Relaxed crystal structures

KMn2N2 (I4/mmm), relaxed in r2SCAN:
{"group": "I4/mmm", "cell": {"a": 3.625, "c": 11.519}, "sites": [["K", "2a", 0, 0, 0], ["Mn", "4d", 0, 0.5, 0.25], ["N", "4e", 0, 0, 0.3219]]}

Mn2ZnN (P63/mmc), no spin, relaxed in r2SCAN:
{"group": "P6_3/mmc", "cell": {"a": 2.852, "c": 12.083}, "sites": [["Mn", "4f", "1/3", "2/3", 0.5757], ["Zn", "2c", "1/3", "2/3", 0.25], ["N", "2a", 0, 0, 0]]}

Mn2ZnN (Cmcm), no spin, relaxed in r2SCAN:
{"group": "Cmcm", "cell": {"a": 2.582, "b": 15.887, "c": 3.883}, "sites": [["Mn", "4c", 0, 0.1207, 0.25], ["Mn", "4c", 0, 0.3035, 0.25], ["Zn", "4c", 0, 0.4573, 0.25], ["N", "4c", 0, 0.707, 0.25]]}
